Relaxed crystal structures

Ba3Th2O7 (I4/mmm), relaxed in HSE06:
{"group": "I4/mmm", "cell": {"a": 4.567, "c": 22.556}, "sites": [["Ba", "2a", 0, 0, 0], ["Ba", "4e", 0, 0, 0.1884], ["Th", "4e", 0, 0, 0.3986], ["O", "2b", 0, 0, 0.5], ["O", "4e", 0, 0, 0.2968], ["O", "8g", 0, 0.5, 0.0988]]}

BaSO4 (Fm-3m), relaxed in HSE06:
{"group": "Fm-3m", "cell": {"a": 9.491}, "sites": [["Ba", "4a", 0, 0, 0], ["Ba", "4b", 0.5, 0.5, 0.5], ["S", "8c", 0.25, 0.25, 0.25], ["O", "32f", 0.1606, 0.1606, 0.1606]]}

BaSO4 (I4/mmm), relaxed in HSE06:
{"group": "I4/mmm", "cell": {"a": 7.499, "c": 20.42}, "sites": [["Ba", "4e", 0, 0, 0.3], ["S", "4d", 0, 0.5, 0.25], ["O", "16n", 0.1604, 0.5, 0.2082]]}

BaCa3O4 (I4/mmm), relaxed in HSE06:
{"group": "I4/mmm", "cell": {"a": 5.056, "c": 9.939}, "sites": [["Ba", "2a", 0, 0, 0], ["Ca", "2b", 0, 0, 0.5], ["Ca", "4d", 0, 0.5, 0.25], ["O", "4c", 0, 0.5, 0], ["O", "4e", 0, 0, 0.2675]]}
